Relaxed structures: amorphous Al50Ti28Zr22 oxide

A learned potential made each cell by melting and quenching, and DFT then relaxed it at 0 K.

A cell of the glass, with its volume free (Al18O63Ti10Zr8), relaxed in r2SCAN+rVV10:
99
Lattice="10.394 0 0 0 10.394 0 0 0 10.394" pbc="T T T"
Zr 1.507 7.706 0.041
O 9.478 1.128 0.079
O 8.035 6.117 0.172
O 9.864 8.434 0.155
Ti 5.106 8.529 0.203
O 0.366 5.526 0.347
O 5.887 10.375 0.373
Zr 5.383 2.06 0.451
O 2.866 5.709 0.459
O 3.528 1.058 0.79
O 8.451 3.813 0.811
O 3.354 8.461 0.832
Al 6.955 4.801 0.904
O 5.386 4.064 1.361
Al 8.894 2.183 1.526
Zr 7.854 7.689 1.526
Ti 1.617 5.159 1.682
O 7.1 1.937 1.807
O 5.747 8.205 2.004
O 1.621 7.205 2.099
O 2.678 3.76 2.327
O 10.333 3.2 2.36
O 7.068 5.895 2.392
Al 3.488 0.888 2.515
O 4.674 2.114 2.822
O 9.377 7.076 2.752
Zr 3.569 7.855 2.825
O 7.808 9.335 2.786
Ti 4.297 4.187 2.99
O 4.125 5.991 3.028
O 9.306 1.179 3.07
O 4.294 9.864 3.133
O 1.938 0.819 3.262
Al 6.084 9.545 3.3
Al 6.348 2.14 3.365
Al 0.48 1.822 3.646
O 0.977 5.46 3.607
Al 10.094 4.276 3.747
O 0.123 9.169 3.718
Ti 0.344 7.308 3.797
Al 9.002 10.044 3.862
O 6.296 3.724 4.034
Al 7.101 5.263 4.007
O 6.542 0.706 4.314
O 2.281 8.301 4.374
Al 1.587 9.936 4.529
O 8.731 4.965 4.592
O 0.671 3.19 4.736
O 5.92 8.494 4.684
O 3.919 4.14 4.952
O 0.422 0.746 5.192
O 5.973 5.991 5.173
O 8.453 9.793 5.549
O 9.844 7.267 5.722
Zr 2.013 4.286 5.833
O 2.17 6.252 5.935
Al 7.162 0.552 5.974
Ti 5.704 7.582 6.136
Ti 5.192 4.595 6.33
O 2.368 10.062 6.369
Ti 9.15 5.602 6.548
O 4.042 8.304 6.65
Al 1.229 1.048 6.709
O 7.884 1.982 6.671
O 0.166 4.676 6.742
O 2.315 2.423 6.757
Al 8.981 8.648 6.816
Zr 1.979 7.863 6.903
O 5.886 0 7.041
O 7.35 4.711 6.955
O 7.409 7.672 7.014
O 5.403 2.941 7.109
Al 4.158 9.95 7.384
O 3.468 4.467 7.491
O 5.25 6.127 7.6
O 0.139 8.703 7.749
Al 3.723 2.647 7.889
Ti 7.367 3.083 7.942
O 0.159 0.963 8.059
O 8.339 9.827 8.271
O 3.547 0.908 8.415
O 9.054 6.062 8.392
O 2.392 7.122 8.72
O 9.135 3.466 8.803
Zr 7.025 6.521 8.771
O 4.932 9.136 8.843
Ti 6.622 10.171 8.99
O 6.65 1.709 9.189
Al 10.278 2.208 9.254
O 6.444 4.548 9.438
Zr 4.157 5.228 9.373
Ti 9.972 9.845 9.366
O 4.171 3.177 9.56
Al 2.414 0.958 9.843
O 1.496 2.439 9.798
Al 9.286 4.936 9.94
O 1.498 9.798 9.853
O 7.109 8.405 9.974
O 5.327 6.708 10.167

A cell of the glass, with its volume free (Al18O63Ti10Zr8), relaxed in r2SCAN+rVV10:
99
Lattice="10.357 0 0 0 10.357 0 0 0 10.357" pbc="T T T"
Zr 9.806 1.769 0.038
O 6.784 1.604 0.072
Ti 6.762 3.473 0.162
O 2.686 9.339 0.23
O 0.207 5.769 0.252
Zr 6 8.278 0.431
O 3.091 4.844 0.757
Al 1.812 6.021 1.179
Ti 9.473 4.777 1.348
Ti 5.38 1.213 1.425
O 9.564 0.352 1.489
O 7.592 4.668 1.471
O 7.61 7.495 1.472
Zr 9.255 8.688 1.503
O 6.594 10.015 1.465
O 10.102 3.112 1.724
Al 4.565 4.449 1.667
O 3.479 0.662 1.817
O 5.577 2.995 1.821
Al 3.115 9.073 1.887
O 5.48 6.044 1.962
O 2.782 7.261 2.042
O 4.83 8.596 2.281
O 0.288 7.735 2.404
O 0.952 5.132 2.655
Ti 7.16 6.052 2.816
O 9.036 5.872 2.911
O 2.479 2.822 3.051
Al 0.776 3.312 3.21
O 8.245 2.026 3.341
Ti 6.361 9.467 3.329
O 2.205 9.604 3.338
O 5.61 0.853 3.389
Al 2.468 1.05 3.353
O 4.019 4.736 3.387
O 8.301 9.427 3.358
Zr 4.164 6.754 3.456
Ti 9.304 0.683 3.579
O 0.653 1.356 3.592
Ti 0.195 6.631 3.91
O 6.32 7.408 4.007
O 7.085 4.686 4.233
Al 3.449 3.362 4.442
Al 8.218 3.32 4.543
O 2.057 6.716 4.606
O 10.001 3.6 4.683
O 0.235 8.418 4.794
O 3.951 8.359 4.815
Ti 2.154 8.67 4.92
O 3.342 1.389 4.982
O 6.088 9.688 5.198
O 4.958 3.354 5.377
O 2.186 4.131 5.44
O 9.438 6.286 5.436
Zr 5.561 1.306 5.566
Al 5.946 4.755 5.64
O 4.814 6.146 5.627
O 9.245 0.451 5.731
Al 5.513 7.979 5.708
O 7.361 2.333 5.772
O 1.654 9.986 6.139
Al 10.286 9.472 6.151
Ti 0.59 3.562 6.484
Zr 2.809 5.763 6.542
O 7.04 7.923 6.744
O 7.211 5.085 6.836
Ti 8.326 6.638 6.783
Al 2.741 0.98 6.868
Al 8.393 1.408 7.044
O 1.464 2.19 7.045
O 4.744 8.553 7.246
O 4.484 1.411 7.289
O 9.246 3.052 7.308
O 2.057 7.538 7.349
O 9.681 8.354 7.415
O 0.983 5.101 7.5
O 6.812 0.523 7.555
O 3.801 5.083 8.012
Al 6.277 9.175 7.978
Al 8.131 4.149 8.178
O 2.654 0.084 8.436
O 8.94 5.858 8.367
O 9.235 0.637 8.617
O 6.677 3.117 8.553
Zr 0.501 6.747 8.729
Al 5.645 1.492 8.773
Zr 3.34 8.531 8.781
Al 9.062 9.254 8.825
O 7.485 8.653 9.249
O 5.228 9.682 9.412
Al 3.934 5.543 9.669
O 4.722 7.159 9.742
O 2.259 6.764 9.754
O 8.751 3.649 9.933
O 10.089 8.442 9.98
O 4.359 1.666 10.062
Al 2.818 0.761 10.152
O 1.312 1.663 10.259
O 5.375 4.597 10.262

A cell of the glass, with its volume free (Al18O63Ti10Zr8), relaxed in r2SCAN+rVV10:
99
Lattice="10.2544 0 0 0 10.2544 0 0 0 10.2544" pbc="T T T"
O 1.763 6.622 0.114
O 5.016 10.119 0.24
Al 7.362 9.136 0.253
Zr 8.258 2.505 0.396
Al 0.02 7.186 0.368
O 8.51 7.757 0.438
O 0.026 1.971 0.551
Ti 3.612 1.021 0.661
O 0.683 8.767 0.949
O 3.984 4.644 1.073
O 4.567 7.546 1.089
O 6.436 3.408 1.29
O 8.758 4.102 1.66
O 2.727 2.249 1.918
O 1.327 4.202 1.88
O 6.741 8.878 1.895
Al 4.922 9.24 1.955
Al 0.88 2.336 2.068
O 9.858 6.534 2.122
O 3.116 9.889 2.109
O 8.108 1.418 2.277
O 6.474 5.995 2.397
Al 3.057 4.135 2.501
Ti 1.257 9.192 2.514
Al 7.216 4.38 2.628
Ti 4.701 6.525 2.634
O 5.141 0.783 2.665
Ti 10.085 4.857 2.813
Zr 8.108 7.56 2.849
O 0.896 0.751 2.956
Al 6.616 1.52 3.228
O 3.202 5.767 3.239
O 9.259 9.086 3.19
O 10.113 2.88 3.53
O 4.701 8.178 3.495
O 1.619 7.888 3.681
Zr 3.442 1.33 3.754
O 6.582 3.187 3.783
O 3.939 3.332 3.788
O 8.366 5.235 3.891
Zr 9.218 0.826 4.013
O 0.889 4.977 4.492
O 7.21 0.582 4.626
Al 1.629 6.589 4.83
O 5.625 5.396 4.973
O 7.473 7.334 4.985
O 2.991 9.979 4.997
Al 5.319 3.515 5.08
Al 3.937 8.494 5.055
O 1.894 2.125 5.182
O 4.881 1.702 5.326
Al 0.22 3.376 5.305
O 0.185 9.836 5.308
Ti 7.603 5.352 5.615
O 3.238 6.955 5.636
O 9.3 2.022 5.75
O 5.439 9.066 5.86
Ti 1.584 0.376 6.138
Al 6.013 0.537 6.072
O 0.378 7.006 6.132
O 9.161 4.437 6.24
O 6.831 3.77 6.319
Al 4.413 5.772 6.252
O 3.981 4.073 6.393
Al 2.67 2.986 6.608
Ti 6.803 7.954 6.571
O 7.956 9.257 6.947
Al 8.157 2.691 7.011
O 1.061 3.634 6.991
Zr 9.866 8.78 7.009
O 2.08 9.098 7.232
O 6.975 1.366 7.317
O 5.411 6.796 7.279
O 8.131 6.517 7.403
O 2.561 1.468 7.513
Zr 0.047 5.52 7.618
O 0.21 0.4 7.681
O 4.873 0.278 7.823
O 2.014 5.948 8.026
Al 3.236 10.061 8.306
O 9.149 2.783 8.574
Al 1.953 7.618 8.661
O 0.192 7.879 8.731
Zr 0.746 1.975 8.847
Ti 5.972 1.203 8.978
O 4.246 5.222 9.016
O 3.501 8.372 8.986
O 6.759 2.99 9.146
O 6.747 8.159 9.093
Al 7.947 6.594 9.293
Zr 5.031 7.117 9.361
O 1.888 3.531 9.461
O 9.515 5.716 9.514
O 2.359 0.526 9.749
O 4.537 2.283 9.824
O 6.57 5.635 9.838
Ti 2.604 5.055 9.913
O 7.511 0.565 9.976
Ti 5.519 4.043 10.081

A cell of the glass, with its volume free (Al18O63Ti10Zr8), relaxed in r2SCAN+rVV10:
99
Lattice="10.4509 0 0 0 10.4509 0 0 0 10.4509" pbc="T T T"
Ti 9.376 3.858 0.127
Al 9.419 0.995 0.328
O 2.526 5.906 0.329
Al 6.209 4.362 0.389
O 1.542 8.354 0.545
O 5.099 1.329 0.61
Al 0.767 6.534 0.67
Al 6.841 7.361 0.711
O 0.251 4.746 0.925
O 5.706 6.002 0.948
Al 6.453 0.232 0.96
O 2.623 0.983 0.968
O 7.879 4.723 1.002
O 4.592 3.91 1.135
O 8.611 2.402 1.153
O 6.16 8.939 1.159
Ti 1.297 10.166 1.347
Al 3.981 5.727 1.471
O 3.871 7.619 1.537
Ti 3.794 2.319 1.907
O 10.382 0.779 1.975
O 7.867 7.093 2.115
O 2.281 3.205 2.265
O 0.605 6.752 2.398
O 7.079 0.787 2.51
Ti 4.794 8.656 2.718
Al 7.999 2.267 2.841
O 4.385 10.344 2.838
Ti 8.05 5.287 2.926
Zr 1.171 4.774 2.966
O 3.11 5.581 3.012
O 1.411 9.409 3.004
O 7.06 3.754 3.298
O 4.799 2.247 3.492
O 9.616 4.765 3.501
Al 7.822 8.022 3.64
Al 0.52 8.003 3.714
O 9.343 8.803 3.654
O 6.381 9.015 3.898
Ti 5.797 0.549 4.035
O 9.265 2.077 4.014
Zr 0.185 0.473 4.098
O 4.066 7.92 4.309
O 1.875 1.325 4.44
O 7.574 6.421 4.49
O 5.197 5.05 4.59
Al 5.682 3.313 4.699
O 1.34 6.83 4.82
O 6.892 1.845 4.888
O 1.741 4.173 4.892
Zr 3.491 6.079 4.926
Al 2.443 2.59 5.435
O 0.446 9.134 5.441
O 5.177 0.081 5.684
Al 8.528 2.134 5.749
Al 6.525 5.714 5.764
O 4.12 2.896 5.914
O 9.754 0.892 6.024
Ti 4.75 8.812 6.079
O 6.493 3.944 6.327
O 5.302 6.943 6.268
O 9.119 3.732 6.424
Zr 0.459 4.685 6.582
O 3.112 8.796 6.628
Al 9.696 9.753 6.638
O 2.434 5.881 6.777
Zr 1.361 7.797 6.77
O 1.353 2.66 6.86
O 8.044 9.512 7.024
O 10.094 6.463 7.197
O 7.42 5.95 7.381
O 7.623 1.969 7.475
Al 7.76 3.928 7.726
Zr 4.997 3.105 7.777
O 5.687 8.824 7.811
O 4.743 5.135 7.9
O 0.164 9.081 7.916
Zr 6.934 0.182 8.164
Ti 5.82 6.995 8.205
O 5.061 1.116 8.387
O 1.072 4.506 8.538
Al 8.845 6.428 8.586
Ti 1.445 2.522 8.67
Zr 2.94 5.452 8.73
O 2.141 0.888 8.8
O 1.978 7.499 8.801
O 3.266 3.258 8.956
O 8.901 4.639 8.964
O 6.483 3.723 9.195
O 4.429 6.99 9.369
O 7.339 7.199 9.469
Al 0.48 8.567 9.523
Ti 3.743 0.704 9.747
O 10.259 2.288 9.74
O 9.993 7.072 9.901
O 3.844 9.471 9.923
O 7.714 0.342 10.107
Al 3.17 7.891 10.296
O 10.39 10.031 10.359

A cell of the glass, with its volume free (Al18O63Ti10Zr8), relaxed in r2SCAN+rVV10:
99
Lattice="10.2734 0 0 0 10.2734 0 0 0 10.2734" pbc="T T T"
O 1.838 2.28 0.003
O 9.08 0.523 0.165
Al 3.485 3.133 0.226
O 5.024 4.129 0.239
O 6.964 8.974 0.321
O 7.442 3.771 0.394
Zr 2.157 8.276 0.545
O 9.801 2.776 0.776
Ti 5.475 0.025 1.145
Zr 0.608 0.9 1.082
O 6.855 1.391 1.16
O 4.398 1.821 1.239
Ti 5.916 2.988 1.425
Zr 9.085 4.639 1.574
Al 2.188 5.067 1.635
O 3.626 9.343 1.608
Ti 7.355 7.621 1.718
O 9.06 6.743 1.86
O 2.164 6.777 1.863
O 0.674 9.128 1.95
O 3.143 3.675 2.082
O 0.648 4.684 2.452
O 5.917 9.065 2.502
O 1.797 1.277 2.719
O 6.47 6.423 2.66
Al 3.34 2.113 2.93
O 8.307 8.825 2.938
O 5.867 3.702 3.066
Al 9.907 8 3.05
O 4.532 0.78 3.308
O 9.563 0.976 3.392
O 8.677 3.41 3.379
Ti 4.16 9.067 3.352
Al 8.091 0.069 3.822
Al 1.07 0.191 3.975
O 6.852 1.381 4.111
O 4.344 7.32 4.11
Al 0.682 5.166 4.151
O 9.874 6.528 4.311
Ti 7.084 3.446 4.396
Al 6.068 6.387 4.372
O 2.601 9.501 4.406
O 0.103 9.045 4.529
Al 9.71 2.362 4.6
O 2.333 5.066 4.668
O 3.43 2.337 4.79
O 7.478 5.171 4.882
Ti 5.193 1.328 5.021
O 5.033 9.62 5.138
O 0.266 3.823 5.191
Al 3.508 6.175 5.217
O 0.798 1.369 5.338
O 7.113 7.517 5.335
O 5.086 5.532 5.563
Al 8.617 6.458 5.638
O 8.094 10.014 5.617
O 5.754 3.036 5.758
O 8.391 2.514 6.048
Zr 2.038 3.161 6.074
Ti 6.412 8.935 6.307
Zr 3.174 9.054 6.368
Ti 10.024 9.363 6.359
O 2.809 6.992 6.613
O 9.505 7.67 6.744
O 6.062 0.696 6.771
Al 5.271 4.419 6.922
Al 7.839 1.029 7.031
O 8.835 5.399 7.086
O 1.357 9.359 7.079
O 3.505 4.211 7.15
O 4.943 8.289 7.246
Al 8.333 3.77 7.36
O 3.579 0.423 7.481
O 9.213 0.138 7.774
O 1.472 2.332 7.865
O 1.081 4.878 7.918
O 6.704 4.028 7.989
O 7.206 8.75 7.986
O 5.128 5.805 8.349
Al 5.233 1.003 8.396
Zr 2.993 5.899 8.451
Zr 10.017 6.5 8.491
O 9.215 2.954 8.641
Al 2.505 1.162 8.777
O 7.121 1.382 8.77
O 4.047 2.186 9.033
O 1.511 7.215 9.095
Zr 5.647 7.863 9.183
Ti 0.663 3.531 9.256
Ti 8.435 9.492 9.311
Al 6.29 4.904 9.541
O 9.39 8.084 9.633
O 5.018 9.965 9.625
O 3.82 7.404 9.845
O 1.75 10.167 9.885
O 9.875 5.133 10.016
Al 8.241 2.124 10.071
O 2.414 4.662 10.128
O 6.867 6.469 10.193

A cell of the glass, with its volume free (Al18O63Ti10Zr8), relaxed in r2SCAN+rVV10:
99
Lattice="10.1517 0 0 0 10.1517 0 0 0 10.1517" pbc="T T T"
Ti 4.737 5.116 0.019
O 2.824 5.112 0.065
Al 6.766 7.022 0.139
O 9.927 8.57 0.066
O 5.902 2.29 0.307
O 3.37 1.637 0.447
O 4.908 6.976 0.355
Ti 6.694 0.329 0.558
Zr 3.153 8.234 0.615
O 6.496 5.185 0.728
O 1.172 2.995 0.904
Ti 10.078 6.995 1.055
Al 9.957 9.946 1.249
O 8.137 6.91 1.338
O 1.847 9.76 1.264
O 8.59 2.957 1.444
O 10.028 5.131 1.36
O 5.146 0.068 1.591
Al 1.882 1.469 1.584
O 4.345 4.109 1.602
O 8.121 0.234 1.706
Ti 4.72 2.316 1.677
O 1.684 6.932 1.82
Zr 1.915 4.596 1.956
Zr 7.909 4.811 2.103
O 9.817 8.375 2.55
O 0.322 1.014 2.589
O 3.803 8.043 2.72
O 2.858 2.457 2.783
O 6.34 7.814 2.839
Ti 8.155 1.881 2.927
O 6.374 2.066 2.883
Al 5.192 9.126 2.93
Al 8.134 7.695 3.082
O 6.255 4.899 3.537
O 0.886 4.006 3.631
O 8.64 6.038 3.628
Zr 1.817 8.234 3.632
O 3.038 5.467 3.701
Zr 4.893 6.317 3.803
O 8.32 3.631 4.023
O 2.48 10.146 4.026
Al 0.461 0.625 4.363
Al 2.275 2.942 4.393
O 8.808 1.043 4.499
Al 9.719 4.851 4.49
O 5.257 9.771 4.547
O 0.602 6.522 4.713
O 8.054 8.331 4.771
O 0.465 9.126 5.03
Al 3.782 0.449 5.168
Al 6.841 4.19 5.155
O 1.109 1.959 5.317
O 3.789 2.232 5.272
O 2.96 7.536 5.257
Al 2.166 5.894 5.359
O 5.7 7.171 5.358
Al 9.583 7.776 5.471
Al 6.498 8.833 5.584
O 2.328 4.137 5.722
O 5.098 4.755 5.808
Al 8.115 1.447 6.06
O 6.984 2.788 6.295
O 9.836 4.397 6.259
O 7.078 0.133 6.453
O 7.49 5.295 6.461
Ti 4.013 3.558 6.696
O 3.537 9.977 6.768
Ti 0.893 3.057 6.969
O 9.401 7.066 7.038
O 1.827 6.261 7.106
O 9.438 1.768 7.191
Ti 5.966 6.387 7.194
O 6.305 8.233 7.31
Zr 2.95 8.124 7.452
O 4.723 2.101 7.718
Ti 8.84 5.34 7.847
O 4.31 6.605 7.829
O 1.183 9.142 7.927
O 1.549 1.558 8.044
O 2.668 3.829 7.972
O 8.945 9.392 8.049
Al 7.225 9.483 8.112
Al 0.063 0.501 8.258
Zr 6.636 2.828 8.438
O 5.331 4.415 8.527
Al 10.01 8.029 8.475
Zr 3.352 1.004 8.62
O 0.355 4.012 8.633
Ti 1.733 5.423 8.728
O 7.316 6.364 8.687
O 7.021 0.893 8.93
O 8.257 3.775 9.079
O 10.065 6.332 9.225
O 3.832 9.283 9.184
O 2.206 7.283 9.326
O 6.848 8.818 9.911
O 9.919 1.108 9.966
Al 9.762 2.978 10.134
